Relaxed structures: amorphous SiO2/HfO2 with an oxide layer of 75% Gd and 25% Nd

Each slab has the added oxide between SiO2 below and HfO2 above. Learned potentials melted, quenched and relaxed it. DFT then relaxed only its middle, for up to 12 steps.

A slab (Gd6Hf24Nd2O108Si24), relaxed in r2SCAN:
164
Lattice="10.5 0 0 0 10.5 0 0 0 29" pbc="T T F"
O 4.016 4.548 5.237
O 9.2 5.596 5.309
O 5.059 8.904 5.317
O 6.581 5.103 5.443
O 1.372 5.433 5.356
O 3.246 7.139 5.416
O 7.426 7.683 5.482
O 5.934 2.507 5.6
O 7.062 10.428 5.555
O 8.515 2.015 5.704
O 2.529 9.743 5.695
Si 2.9 5.617 5.824
O 0.161 3.307 5.876
Si 5.436 4.038 5.908
Si 7.759 6.128 5.891
O 0.315 0.647 6.006
Si 0.003 4.905 6.03
Si 3.629 8.592 5.988
Si 6.535 8.962 5.983
Si 7.073 1.446 6.134
Si 9.963 1.967 6.406
Si 1.467 10.311 6.779
O 2.956 5.472 7.449
O 5.168 4.098 7.523
O 7.894 6.068 7.502
O 0.84 8.974 7.498
O 10.377 5.223 7.628
O 3.792 8.636 7.624
O 6.391 8.9 7.622
O 7.075 1.338 7.753
O 2.117 0.875 7.853
O 9.82 1.981 8.026
O 5.305 6.587 7.983
Si 4.356 5.309 8.248
O 4.625 1.343 8.332
Si 5.158 8.145 8.365
Si 9.157 5.873 8.481
Si 3.196 1.207 9.014
Si 6.075 1.377 9.004
O 9.689 7.299 9.022
Si 0.015 8.722 8.976
Si 9.584 3.016 9.31
O 8.779 4.466 9.307
O 9.384 9.877 9.404
O 2.876 2.658 9.621
O 4.312 5.22 9.845
O 4.969 8.324 9.932
O 6.137 0.097 10.004
O 6.217 2.662 9.978
O 0.474 3.42 9.977
O 1.069 8.725 10.214
O 3.517 0.159 10.272
O 8.876 1.927 10.302
Si 9.195 0.38 10.697
Si 1.862 3.264 10.734
Si 4.897 9.756 10.667
O 2.319 4.714 11.312
Si 3.906 5.06 11.411
O 0.073 0.242 11.546
Si 6.095 3.073 11.523
Si 0.722 9.228 11.766
O 8.078 0.134 11.859
O 4.614 3.615 11.875
O 7.223 4.155 11.878
O 1.87 2.255 11.973
O 4.846 9.536 12.232
O 4.298 6.184 12.456
O 10.155 8.235 12.453
O 6.18 1.783 12.585
O 2.038 9.495 12.643
O 9.848 4.645 12.71
Nd 3.642 0.964 12.924
Si 8.367 4.135 13.041
Si 7.618 1.089 13.086
O 8.561 2.466 13.308
Gd 3.437 7.954 13.562
Gd 0.467 2.56 13.669
Gd 10.004 6.665 13.891
O 1.605 6.705 14.109
O 7.851 5.037 14.269
O 7.657 0.303 14.46
O 2.342 1.674 14.548
O 3.589 9.86 14.749
O 0.018 0.916 15.186
O 0.597 3.972 15.277
O 4.17 4.04 15.38
Nd 5.847 5.462 15.366
Gd 2.356 5.268 15.615
Hf 1.938 10.48 15.581
O 4.036 7.066 15.651
O 0.403 8.953 15.738
O 8.171 8.198 15.775
Hf 9.051 10.082 15.755
Gd 0.411 2.646 17.108
O 2.283 1.175 17.151
O 8.857 1.2 17.176
Gd 4.126 2.644 17.255
O 6.039 6.664 17.315
O 5.971 1.359 17.38
O 6.076 4.052 17.358
O 2.477 9.181 17.358
O 2.29 3.913 17.488
O 9.06 3.867 17.503
Hf 4.232 7.928 17.527
O 5.857 9.13 17.54
O 1.867 6.55 17.613
Hf 0.601 8.122 17.614
O 9.312 9.321 17.674
O 9.618 6.763 17.841
Hf 7.653 7.919 17.775
Hf 7.48 2.587 17.887
O 4.107 6.459 18.901
Hf 2.371 0.085 18.977
Hf 5.756 0.072 18.991
O 0.509 1.157 19.023
Hf 2.453 5.144 19.011
Hf 9.194 5.172 18.995
Hf 5.849 5.322 18.968
Hf 9.249 0.21 19.105
O 4.03 1.179 19.107
O 7.556 6.436 19.23
O 7.544 1.285 19.423
O 4.145 3.992 19.408
O 0.549 4.359 19.434
O 0.702 9.053 19.422
O 4.059 9.173 19.426
O 7.503 3.93 19.506
O 7.572 9.213 19.461
O 2.325 5.131 21.107
O 5.827 5.132 21.106
O 9.325 5.131 21.106
O 2.324 10.383 21.119
O 5.826 10.382 21.116
O 9.323 10.383 21.121
O 2.325 2.602 21.306
O 5.822 2.603 21.307
O 9.323 2.604 21.308
O 2.325 7.857 21.311
O 5.823 7.856 21.31
O 9.325 7.856 21.311
Hf 0.575 3.717 21.588
Hf 4.074 3.716 21.59
Hf 7.573 3.718 21.589
Hf 0.575 8.971 21.603
Hf 4.075 8.969 21.601
Hf 7.574 8.97 21.602
Hf 2.324 1.134 22.701
Hf 5.823 1.132 22.7
Hf 9.322 1.135 22.702
Hf 2.324 6.379 22.693
Hf 5.823 6.379 22.693
Hf 9.323 6.378 22.693
O 0.574 2.279 23.118
O 4.072 2.277 23.121
O 7.572 2.279 23.119
O 0.574 5.083 23.063
O 4.075 5.083 23.063
O 7.576 5.084 23.063
O 0.574 7.523 23.122
O 4.072 7.523 23.123
O 7.572 7.524 23.122
O 0.575 10.337 23.078
O 4.078 10.335 23.075
O 7.572 10.337 23.077

A slab (Gd6Hf24Nd2O108Si24), relaxed in r2SCAN:
164
Lattice="10.5 0 0 0 10.5 0 0 0 30" pbc="T T F"
O 6.726 3.791 5.428
O 4.233 2.712 5.497
O 1.91 1.123 5.887
O 9.252 4.657 5.924
Si 5.255 3.833 6.113
O 4.84 5.424 6.091
O 0.233 6.815 6.241
O 0.331 9.541 6.263
Si 3.357 1.663 6.414
Si 7.985 3.82 6.455
O 4.16 0.255 6.641
O 8.543 8.26 6.716
O 8.288 2.269 6.774
Si 10.364 5.351 6.879
Si 10.164 8.204 6.876
Si 1.011 0.326 6.988
O 1.026 4.237 7.022
O 6.202 9.382 7.115
O 4.175 7.852 7.247
Si 4.406 6.244 7.457
Si 4.647 9.438 7.495
O 10.489 1.35 7.694
O 2.946 2.609 7.695
O 5.408 3.419 7.709
O 7.623 4.59 7.846
O 3.037 5.492 7.848
Si 7.622 9.087 7.769
Si 8.918 1.454 8.012
Si 2.288 4.052 8.023
O 8.337 10.475 8.106
O 1.908 10.267 8.213
O 9.9 5.67 8.411
O 10.433 8.205 8.49
Si 6.268 4.406 8.699
O 5.475 5.844 8.666
O 4.267 9.809 9.036
O 7.386 8.302 9.154
O 8.599 2.178 9.41
Si 10.288 6.881 9.417
Si 2.81 10.271 9.534
O 1.843 4.021 9.587
O 6.521 3.655 10.081
O 2.932 1.24 10.217
O 1.087 6.444 10.332
Si 7.91 2.967 10.624
O 9.243 7.394 10.646
Si 7.798 8.321 10.738
O 2.409 9.206 10.677
O 5.365 0.824 10.949
Si 1.858 5.009 10.876
O 7.88 9.971 10.941
O 3.419 5.238 11.366
Si 3.915 1.35 11.511
O 8.634 4.107 11.479
Si 6.77 0.444 11.636
O 7.569 1.875 11.808
O 6.941 7.82 11.988
O 4.01 2.801 12.135
O 1.016 4.684 12.185
Si 2.863 9.259 12.256
Si 4.166 4.368 12.547
O 3.299 0.308 12.607
O 5.73 4.693 12.723
O 4.075 8.324 12.7
Gd 0.106 6.67 12.761
O 1.431 8.874 12.938
O 6.479 10.447 13.122
Hf 7.635 4.427 13.192
O 8.784 5.853 13.758
Hf 5.784 8.499 13.759
O 3.429 4.519 14.001
O 9.912 8.277 14.17
Si 0.6 9.354 14.314
O 10.489 0.34 14.353
Gd 8.337 0.761 14.36
O 7.833 3.051 14.571
O 1.409 6.209 14.56
Si 2.034 4.742 14.784
O 6.085 6.753 14.829
O 1.112 3.366 15.019
O 7.46 9.207 15
O 4.853 9.446 15.294
Gd 8.444 7.27 15.499
O 1.642 9.094 15.527
O 7.58 0.968 16.383
O 2.22 4.806 16.5
Hf 6.35 9.844 16.614
Nd 2.764 0.242 16.652
Si 1.119 3.512 16.692
Hf 5.766 6.182 16.736
Gd 7.645 3.229 16.849
O 7.863 5.504 16.923
Gd 1.847 7.242 16.871
O 10.092 7.162 16.907
O 5.497 4.178 17.161
O 6.702 7.894 17.229
O 10.146 3.923 17.254
O 4.863 0.571 17.392
O 1.752 2.276 17.529
O 4.168 7.204 17.457
Hf 9.633 5.777 18.23
O 2.077 9.311 18.281
O 1.053 6.066 18.701
O 6.69 2.473 18.842
O 6.62 9.706 18.777
O 5.935 5.994 19.032
Hf 5.106 4.012 19.151
Hf 5.157 7.995 19.198
Hf 5.406 0.798 19.333
O 4.111 2.263 19.624
O 8.59 4.402 19.639
O 3.339 4.672 19.603
O 8.794 7.093 19.576
O 4.255 9.8 19.934
O 9.151 1.156 19.954
Gd 1.974 2.573 20.045
O 3.534 7.449 20.18
Hf 2.298 9.316 20.297
Nd 8.351 9.528 20.315
Hf 7.953 2.541 20.447
Hf 2.083 6.003 20.398
Hf 7.42 5.962 20.443
O 1.42 0.565 20.798
O 6.448 7.772 20.846
O 6.648 0.868 20.937
O 6.306 4.189 20.89
O 1.033 4.326 20.949
O 1.07 7.814 20.913
O 2.408 2.505 22.533
O 7.657 2.507 22.532
O 2.405 5.995 22.534
O 7.656 5.997 22.534
O 2.404 9.496 22.53
O 7.653 9.501 22.528
O 5.13 2.497 22.733
O 10.379 2.499 22.726
O 5.128 5.995 22.733
O 10.378 5.998 22.73
O 5.125 9.493 22.726
O 10.377 9.499 22.721
Hf 0.991 0.749 23.012
Hf 6.239 0.745 23.014
Hf 0.994 4.248 23.016
Hf 6.244 4.247 23.02
Hf 0.99 7.748 23.013
Hf 6.239 7.745 23.016
Hf 3.655 2.495 24.12
Hf 8.906 2.497 24.116
Hf 3.654 5.992 24.121
Hf 8.905 5.998 24.119
Hf 3.653 9.491 24.117
Hf 8.905 9.497 24.112
O 2.357 0.749 24.486
O 4.798 0.74 24.539
O 10.05 0.745 24.537
O 7.608 0.751 24.485
O 2.361 4.247 24.494
O 4.803 4.243 24.546
O 10.053 4.246 24.54
O 7.612 4.25 24.495
O 2.357 7.744 24.489
O 4.798 7.745 24.544
O 7.609 7.752 24.487
O 10.05 7.751 24.538

A slab (Gd6Hf24Nd2O108Si24), relaxed in r2SCAN:
164
Lattice="10.5 0 0 0 10.5 0 0 0 30" pbc="T T F"
O 2.177 1.953 5.29
O 4.917 3.121 5.552
O 10.025 1.533 5.708
O 7.594 2.522 5.805
O 1.139 9.95 5.81
O 7.888 10.375 5.937
Si 1.027 1.058 6.069
Si 3.613 2.255 6.063
O 4.228 0.771 6.237
O 7.317 7.693 6.334
Si 8.544 1.323 6.353
Si 6.32 3.353 6.389
O 6.665 4.953 6.397
O 0.892 7.412 6.549
O 9.104 5.886 6.67
O 3.289 8.769 6.688
O 0.946 4.78 6.891
Si 1.653 8.799 6.857
Si 7.343 9.203 6.937
Si 7.544 6.204 6.977
Si 0.102 6.146 7.199
Si 4.272 9.977 7.207
O 5.803 9.532 7.329
O 3.107 3.1 7.363
O 1.308 1.248 7.674
O 6.145 2.661 7.868
Si 2.081 4.221 7.899
O 8.712 1.345 7.998
O 8.376 9.32 8.217
O 3.034 5.487 8.254
O 1.35 9.315 8.399
O 3.615 0.023 8.592
O 7.179 6.339 8.556
Si 2.012 0.276 8.786
O 10.498 6.438 8.778
Si 8.544 0.18 9.121
Si 6.512 2.459 9.415
O 1.537 3.642 9.355
O 7.449 3.77 9.706
O 7.133 0.993 9.772
Si 7.457 5.371 9.891
O 1.838 1.022 10.198
O 5.141 2.799 10.242
Gd 3.187 5.211 10.345
O 9.518 0.106 10.355
Si 10.25 6.448 10.369
Si 1.568 2.574 10.619
O 8.909 5.552 10.582
O 6.208 5.806 10.868
O 1.21 6.134 11.043
O 9.736 7.824 11.092
O 6.048 8.482 11.306
O 2.925 3.152 11.413
O 0.278 2.664 11.5
Si 4.51 2.626 11.744
O 3.94 6.695 11.738
Si 5.52 6.977 11.76
O 4.499 1.069 12.045
Gd 9.926 0.937 12.417
O 3.294 9.262 12.447
Gd 1.962 7.698 12.643
Si 9.532 8.341 12.62
O 5.184 3.598 12.797
O 0.228 9.403 12.838
Si 6.479 8.803 12.875
O 8.1 9.09 12.972
Si 4.024 10.483 13.167
O 6.104 7.223 13.305
O 9.908 7.116 13.619
O 5.555 9.874 13.636
O 0.424 4.754 14.194
O 3.117 0.652 14.276
O 0.108 1.86 14.309
O 8.316 5.254 14.613
O 2.214 6.782 14.611
Nd 6.517 3.881 14.699
Si 9.775 5.85 14.714
Si 0.41 3.28 14.982
O 8.044 1.994 15.362
O 1.977 3.156 15.438
Hf 2.769 4.99 15.635
O 5.498 1.805 15.68
O 4.495 4.203 15.933
O 0.551 9.344 15.924
O 7.02 9.966 15.931
Si 6.889 1.061 15.993
Gd 1.941 0.792 16.076
O 10.282 6.543 16.162
O 10.041 3.701 16.276
Hf 1.901 7.978 16.286
O 3.208 9.374 16.367
O 3.685 6.699 16.602
O 7.047 7.336 16.629
Nd 8.896 8.751 16.658
Gd 5.279 8.646 16.774
O 6.973 3.839 17.075
Hf 5.146 2.806 17.548
Hf 8.794 2.77 17.513
O 1.925 4.993 17.521
O 10.28 1.328 17.576
O 7.013 1.409 17.636
O 3.492 1.612 17.646
Hf 0.037 5.795 18.241
Gd 7.043 5.802 18.176
O 1.638 7.428 18.26
O 9.063 7.247 18.438
O 9.085 4.537 18.53
Hf 3.556 5.934 18.469
O 4.904 4.564 18.575
O 5.13 7.3 18.577
O 8.628 9.903 18.818
O 5.296 9.986 18.804
O 1.708 10.079 18.872
Hf 0.027 0.638 19.43
Hf 3.362 0.698 19.445
Hf 6.979 0.58 19.533
O 5.299 2.039 19.568
O 8.671 2.012 19.585
O 1.693 1.933 19.797
Hf 1.69 8.236 20.143
O 0.252 6.369 20.205
Hf 8.659 8.204 20.174
O 3.333 6.611 20.323
O 7.078 6.642 20.309
Hf 5.218 8.331 20.252
O 10.438 9.159 20.47
O 3.449 9.257 20.469
O 6.972 9.274 20.603
O 10.489 3.839 21.229
O 3.484 3.887 21.175
O 6.991 3.889 21.166
O 3.58 1.347 21.423
O 10.361 1.297 21.433
O 6.971 1.354 21.437
Hf 1.737 2.882 21.625
Hf 5.239 2.895 21.595
Hf 8.739 2.873 21.605
O 1.726 7.312 22.023
O 5.228 7.311 22.017
O 8.741 7.308 22.021
Hf 3.498 5.778 22.219
Hf 7.003 5.776 22.219
Hf 10.498 5.775 22.221
O 1.747 4.789 22.718
O 5.248 4.792 22.716
O 8.747 4.785 22.727
O 1.731 9.883 22.699
O 5.237 9.884 22.687
O 8.731 9.879 22.702
Hf 3.478 0.484 23.236
Hf 6.979 0.483 23.248
Hf 10.477 0.481 23.246
O 1.737 1.819 23.401
O 5.235 1.819 23.404
O 8.738 1.815 23.419
Hf 1.734 8.215 23.828
Hf 5.235 8.22 23.823
Hf 8.737 8.211 23.829
O 3.487 6.964 23.96
O 6.988 6.966 23.957
O 10.488 6.96 23.966
O 3.49 9.406 24.539
O 6.977 9.404 24.548
O 10.483 9.401 24.548

A slab (Gd6Hf24Nd2O108Si24), relaxed in r2SCAN:
164
Lattice="10.5 0 0 0 10.5 0 0 0 29" pbc="T T F"
O 7.251 0.693 5.138
O 4.544 0.043 5.222
O 0.292 7.362 5.169
O 1.915 9.595 5.293
O 9.718 9.804 5.254
O 3.735 7.748 5.363
O 5.562 2.706 5.612
O 0.119 4.393 5.586
Si 0.486 8.895 5.738
Si 3.477 9.357 5.744
Si 5.759 1.071 5.775
Si 8.717 0.44 5.87
O 9.642 1.796 5.868
O 4.323 5.068 5.868
Si 0.344 5.976 6.065
Si 3.5 6.407 6.325
Si 5.507 4.121 6.484
O 1.92 6.02 6.543
Si 10.071 3.192 6.58
O 6.832 5.11 6.615
O 9.479 6.137 6.995
O 8.721 3.647 7.345
O 8.28 10.356 7.341
O 5.866 0.78 7.371
O 0.529 8.757 7.372
O 3.595 9.379 7.372
Si 8.234 5.179 7.482
O 0.654 3.058 7.797
O 4.152 6.838 7.752
O 6.113 8.684 7.758
O 5.189 3.599 7.991
Si 6.819 10.139 8.024
Si 4.563 8.34 8.176
O 0.574 0.648 8.368
Si 0.458 9.596 8.744
O 8.111 6.103 8.92
Si 0.55 2.108 9.154
O 9.663 8.734 9.302
Si 5.206 3.614 9.608
Si 9.34 7.126 9.636
O 1.814 9.217 9.555
O 6.422 10.486 9.655
O 0.157 6.246 9.764
O 4.375 8.314 9.751
O 1.743 2.788 10.006
O 4.162 4.776 9.989
O 4.683 2.094 10.102
O 9.797 1.963 10.223
O 6.617 3.913 10.296
Nd 2.048 5.131 10.418
Si 3.057 8.93 10.522
Si 5.312 0.68 10.655
O 3.82 10.38 10.892
O 8.508 7.486 11.024
Nd 6.623 5.868 11.377
O 8.917 10.258 11.439
O 0.957 0.462 11.545
Si 9.938 0.998 11.596
O 2.661 7.802 11.567
Gd 2.587 1.717 11.848
Si 8.68 8.785 12.11
O 5.689 1.001 12.209
O 2.57 3.947 12.357
O 4.65 5.583 12.601
O 7.207 8.848 12.732
O 9.771 1.781 13.009
O 9.912 8.448 13.098
Si 3.823 4.377 13.292
O 7.424 6.218 13.401
Si 4.979 1.437 13.64
O 4.8 3.1 13.593
Gd 3.293 7.233 13.576
O 3.485 0.843 13.776
O 9.112 4.115 13.913
O 4.727 8.552 14.218
Si 9.922 2.796 14.293
Hf 6.591 7.983 14.427
O 0.942 3.118 14.722
O 3.277 5.09 14.679
O 1.909 8.181 14.816
O 5.914 1.14 14.884
Hf 10.44 8.128 14.984
Hf 8.38 5.52 15.119
O 0.127 5.995 15.363
O 8.515 7.647 15.367
O 6.282 6.366 15.63
O 9.269 2.16 15.702
O 7.208 3.754 15.816
Gd 2.566 10.012 15.824
O 0.282 9.893 15.876
O 6.672 9.372 15.961
Hf 1.546 4.534 16.099
Gd 5.13 4.443 16.205
Si 6.168 0.351 16.293
O 3.182 3.16 16.488
Si 8.013 2.68 16.702
O 7.344 1.22 16.987
O 4.801 0.382 17.211
O 8.501 5.597 17.175
Gd 7.438 7.624 17.436
Gd 10.066 0.74 17.568
O 2.413 5.8 17.577
O 2.754 8.718 17.56
O 1.902 0.715 17.733
O 0.829 3.779 17.778
Hf 3.56 1.971 18.037
O 5.146 5.7 17.964
O 8.866 9.431 17.961
O 5.385 3.017 18.057
O 8.651 3.091 18.122
O 5.546 8.29 18.339
Hf 3.789 7.226 18.424
Hf 8.776 5.013 19.05
Hf 1.795 4.725 19.27
O 8.479 7.107 19.27
Hf 1.97 9.642 19.348
O 0.688 8.152 19.383
O 3.229 3.296 19.453
Hf 5.15 4.393 19.474
Hf 5.264 9.841 19.528
Hf 9.396 8.804 19.715
O 0.112 0.177 19.791
O 3.651 0.577 19.787
O 6.983 5.096 19.899
O 0.049 5.42 19.923
O 3.55 5.763 19.943
O 6.946 0.16 19.963
O 3.569 8.48 19.955
O 1.815 4.391 21.571
O 5.315 4.389 21.569
O 8.812 4.392 21.572
O 1.817 9.642 21.568
O 5.314 9.638 21.57
O 8.812 9.641 21.567
O 1.815 1.668 21.764
O 5.314 1.665 21.764
O 8.814 1.667 21.763
O 1.814 6.917 21.762
O 5.314 6.914 21.764
O 8.813 6.916 21.763
Hf 0.064 0.554 22.05
Hf 3.564 0.551 22.055
Hf 7.064 0.551 22.054
Hf 0.063 5.802 22.055
Hf 3.563 5.8 22.052
Hf 7.063 5.8 22.055
Hf 1.816 3.137 23.155
Hf 5.315 3.135 23.152
Hf 8.814 3.136 23.154
Hf 1.815 8.387 23.151
Hf 5.314 8.384 23.153
Hf 8.814 8.387 23.15
O 0.064 4.43 23.527
O 3.565 4.428 23.525
O 7.062 4.427 23.527
O 0.063 9.68 23.52
O 3.563 9.677 23.526
O 7.065 9.678 23.526
O 0.064 1.988 23.579
O 3.564 1.987 23.581
O 7.065 1.986 23.58
O 0.064 7.239 23.578
O 3.563 7.236 23.577
O 7.064 7.237 23.579

A slab (Gd6Hf24Nd2O108Si24), relaxed in r2SCAN:
164
Lattice="10.5 0 0 0 10.5 0 0 0 29" pbc="T T F"
O 6.674 5.241 5.036
O 9.338 4.465 5.177
O 5.724 2.921 5.28
O 8.583 6.984 5.266
O 5.652 0.36 5.41
O 3.814 4.537 5.491
O 0.122 8.522 5.508
O 7.84 9.416 5.504
O 0.932 2.723 5.553
Si 5.435 4.437 5.735
Si 8.158 5.497 5.666
O 5.369 8.294 5.656
O 1.144 0.239 5.751
O 3.397 1.702 5.844
O 3.029 6.829 5.872
Si 9.041 8.372 5.922
Si 5.002 1.686 6.026
Si 0.051 3.935 6.131
Si 6.322 9.556 6.07
Si 1.845 1.586 6.253
O 1.177 5.092 6.353
O 2.973 9.179 6.397
Si 1.333 9.261 6.355
Si 2.759 5.348 6.454
Si 4.019 7.942 6.488
O 5.596 4.886 7.297
O 8.157 5.403 7.293
O 9.838 3.473 7.525
O 8.956 8.503 7.544
O 5.412 1.902 7.572
O 6.14 9.698 7.688
O 1.737 1.59 7.873
O 4.577 7.365 7.925
O 0.969 8.95 7.911
O 3.217 5.222 8.037
Si 8.679 4.283 8.344
Si 4.744 5.787 8.35
O 9.903 0.354 8.606
Si 9.995 9.21 8.556
O 7.448 3.324 8.802
Si 6.292 2.209 8.907
Si 0.672 1.29 9.105
Si 6.148 9.913 9.298
O 6.967 0.821 9.431
O 9.351 5.158 9.53
O 10.391 2.575 9.792
O 4.896 5.633 9.9
O 10.045 8.491 10.013
O 4.69 10.227 10.001
O 5.316 2.774 10.066
O 6.786 8.717 10.232
O 1.473 0.588 10.288
Gd 2.989 5.083 10.946
O 1.734 7.02 11.037
Si 8.911 5.342 11.054
O 7.333 5.494 11.123
Si 0.281 7.713 11.219
Si 0.103 2.978 11.351
O 1.578 3.546 11.506
Si 4.461 10.485 11.607
Si 5.503 2.705 11.689
O 9.714 6.567 11.754
O 9.429 4.052 11.89
Si 6.533 8.453 11.854
O 4.382 1.556 12.056
O 5.114 4.279 12.137
O 5.548 7.099 12.157
O 3.164 9.749 12.193
O 6.912 2.34 12.299
Si 6.171 5.562 12.258
Gd 1.192 0.268 12.362
O 10.151 1.791 12.357
O 5.694 9.743 12.373
O 0.469 8.648 12.555
O 7.836 8.324 12.749
O 3.03 5.619 13.063
Nd 2.658 7.762 13.216
Gd 8.48 2.606 13.727
O 6.993 5.399 13.657
Nd 9.043 7.24 14.207
O 1.623 0.999 14.456
O 1.163 6.693 14.705
O 1.055 3.626 14.941
Hf 2.659 4.984 14.933
O 3.485 3.105 14.958
Si 2.068 2.369 15.209
O 9.068 1.352 15.437
O 7.226 3.256 15.43
O 4.5 5.649 15.447
Hf 6.337 5.003 15.626
O 10.113 8.654 15.658
O 7.78 6.32 16.032
Gd 0.21 0.226 16.179
O 2.303 8.994 16.498
Hf 1.006 7.486 16.561
O 1.994 1.888 16.799
O 2.127 5.741 16.844
Gd 8.088 2.327 17.302
O 6.46 4.364 17.683
O 10.039 7.14 17.961
O 9.638 0.751 18.055
O 9.392 3.945 18.125
O 4.401 0.43 18.175
Gd 8.244 5.816 18.158
O 4.416 7.449 18.231
Hf 3.25 9.214 18.282
O 3.831 3.894 18.406
Hf 2.963 1.973 18.562
Hf 3.03 5.827 18.62
O 1.93 7.723 18.802
O 1.883 0.067 18.931
O 6.603 2.132 19.214
Hf 5.578 3.986 19.512
O 6.64 9.233 19.525
O 1.346 2.452 19.57
Hf 0.08 0.588 19.742
O 1.4 5.418 19.669
O 6.67 5.87 19.728
Hf 5.643 0.454 19.808
Hf 10.491 3.911 19.8
Hf 0.242 7.321 19.821
Hf 5.609 7.563 19.868
O 9.932 9.174 20.208
O 4.239 2.108 20.253
O 4.239 5.722 20.273
O 9.445 5.759 20.267
O 4.159 9.206 20.26
O 9.437 2.214 20.352
O 5.43 0.449 21.906
O 0.181 0.458 21.91
O 0.175 3.967 21.907
O 5.424 3.953 21.901
O 5.431 7.448 21.909
O 0.183 7.472 21.918
O 2.9 0.456 22.102
O 8.15 0.457 22.106
O 2.894 3.956 22.093
O 8.147 3.962 22.1
O 2.901 7.458 22.105
O 8.153 7.461 22.113
Hf 4.011 2.207 22.383
Hf 9.26 2.211 22.387
Hf 4.015 5.705 22.384
Hf 9.265 5.711 22.396
Hf 4.016 9.206 22.389
Hf 9.269 9.211 22.401
Hf 1.427 0.46 23.495
Hf 6.676 0.454 23.494
Hf 1.427 3.959 23.49
Hf 6.672 3.955 23.489
Hf 1.432 7.461 23.5
Hf 6.678 7.453 23.497
O 0.126 2.218 23.861
O 2.57 2.21 23.912
O 5.375 2.206 23.859
O 7.817 2.207 23.912
O 0.134 5.715 23.87
O 2.577 5.705 23.911
O 5.38 5.698 23.862
O 7.822 5.704 23.921
O 0.132 9.219 23.881
O 2.576 9.211 23.918
O 5.381 9.202 23.867
O 7.822 9.207 23.923

A slab (Gd6Hf24Nd2O108Si24), relaxed in r2SCAN:
164
Lattice="10.5 0 0 0 10.5 0 0 0 29" pbc="T T F"
O 9.456 5.36 5.171
O 6.75 5.894 5.192
O 4.896 7.964 5.167
O 4.37 0.25 5.467
O 0.571 7.324 5.467
O 1.628 4.806 5.553
O 4.18 5.397 5.625
O 2.514 9.02 5.569
Si 5.356 6.507 5.786
O 6.089 2.103 5.934
O 3.513 2.834 5.912
Si 0.357 5.767 5.906
Si 4.083 9.208 5.891
O 0.042 10.028 5.921
Si 8.049 5.33 5.998
Si 1.043 8.726 6.128
Si 3.06 4.377 6.226
Si 4.574 1.642 6.285
O 7.927 3.803 6.506
O 8.487 1.21 6.703
Si 7.349 2.369 6.915
Si 9.803 0.37 7.125
O 8.207 6.273 7.318
O 5.62 6.753 7.368
O 0.142 5.611 7.527
O 4.476 9.098 7.472
O 1.114 8.47 7.72
O 0.369 1.413 7.83
O 2.906 4.525 7.849
O 4.504 1.344 7.89
Si 4.758 7.742 8.306
O 9.441 9.755 8.254
Si 9.351 6.058 8.432
O 6.78 2.412 8.451
O 3.315 7.041 8.472
Si 0.017 8.71 8.878
Si 5.568 1.582 9.067
Si 2.836 5.605 9.079
O 9.584 7.427 9.21
Si 0.439 1.62 9.504
O 9.245 4.93 9.58
O 0.701 3.203 9.652
O 5.425 8.187 9.707
O 6.196 0.253 9.823
O 1.379 5.668 9.804
O 1.816 1.053 10.185
O 4.972 2.573 10.169
Si 0.213 4.59 10.216
O 0.721 9.138 10.216
O 9.642 1.153 10.345
O 3.836 5.294 10.334
Si 5.371 9.529 10.618
O 3.87 10.114 10.755
Si 2.758 0.617 11.396
Gd 8.081 0.568 11.732
Si 4.837 2.626 11.754
O 0.067 4.665 11.825
Si 3.958 5.347 11.957
O 6.067 9.347 12.044
O 3.428 1.942 12.111
O 4.985 4.114 12.332
Gd 0.436 8.999 12.275
O 6.018 1.659 12.406
O 4.479 6.685 12.62
O 2.559 4.868 12.681
O 1.01 7.043 12.711
O 8.83 9.313 12.664
O 2.117 10.382 12.688
Si 1.067 5.483 12.799
O 9.185 1.862 13.376
Gd 4.928 8.379 13.816
Si 5.768 1.147 14.004
O 4.546 0.145 14.207
O 0.523 5.108 14.327
O 7.153 0.481 14.464
Si 10.237 1.406 14.502
O 8.264 5.101 14.479
O 0.131 10.322 14.512
O 1.093 2.304 14.591
O 5.651 2.609 14.675
Nd 8.451 9.076 14.913
Nd 2.425 0.225 15.036
Gd 7.897 3.012 15.025
O 3.014 8.401 15.141
Si 9.615 5.5 15.21
O 6.401 7.967 15.454
O 9.762 7.041 15.687
Hf 1.506 3.955 15.832
O 2.869 5.429 15.923
O 9.52 1.668 15.972
O 3.107 2.62 16.04
Gd 4.786 4.183 15.99
O 9.975 4.291 16.303
Hf 2.733 7.445 16.816
O 6.756 3.459 16.851
O 8.361 8.782 17.277
Hf 6.41 7.561 17.429
O 1.218 8.657 17.37
O 5.234 5.861 17.48
O 1.309 0.819 17.556
O 4.371 8.329 17.567
O 4.651 0.781 17.726
O 1.065 6.16 17.697
O 8.116 6.28 17.797
Hf 9.914 7.47 17.824
O 1.445 3.41 17.939
Hf 2.981 1.941 18
Hf 10.031 2.067 17.983
O 8.107 1.462 18.063
Hf 6.247 2.177 18.311
O 4.363 3.402 18.271
O 6.326 8.801 19.032
O 9.696 3.717 19.087
Hf 4.612 9.802 19.243
Hf 1.231 9.892 19.209
Gd 8.174 10.025 19.195
Hf 1.019 4.974 19.252
Hf 8.114 4.994 19.324
Hf 4.856 5.066 19.315
O 10.076 8.776 19.347
O 6.547 3.704 19.546
O 10.168 0.928 19.634
O 2.876 8.907 19.592
O 2.932 5.669 19.665
O 9.9 6.168 19.727
O 6.238 0.813 19.819
O 2.882 1 19.759
O 6.441 6.223 19.825
O 1.171 4.953 21.41
O 4.678 4.954 21.412
O 8.172 4.95 21.414
O 1.171 10.203 21.41
O 4.681 10.203 21.411
O 8.172 10.201 21.414
O 1.17 2.226 21.603
O 4.673 2.228 21.605
O 8.17 2.226 21.611
O 1.173 7.477 21.602
O 4.675 7.478 21.606
O 8.173 7.476 21.608
Hf 2.923 1.114 21.894
Hf 6.422 1.11 21.899
Hf 9.92 1.111 21.897
Hf 2.923 6.363 21.894
Hf 6.424 6.361 21.898
Hf 9.922 6.362 21.896
Hf 1.172 3.697 22.992
Hf 4.673 3.697 22.994
Hf 8.172 3.697 22.997
Hf 1.174 8.947 22.993
Hf 4.676 8.947 22.995
Hf 8.175 8.946 22.997
O 2.921 2.549 23.418
O 6.42 2.547 23.424
O 9.923 2.549 23.422
O 2.921 4.989 23.364
O 6.422 4.987 23.371
O 9.921 4.989 23.368
O 2.924 7.8 23.419
O 6.424 7.796 23.424
O 9.926 7.799 23.42
O 2.924 10.24 23.363
O 6.423 10.237 23.373
O 9.923 10.239 23.369
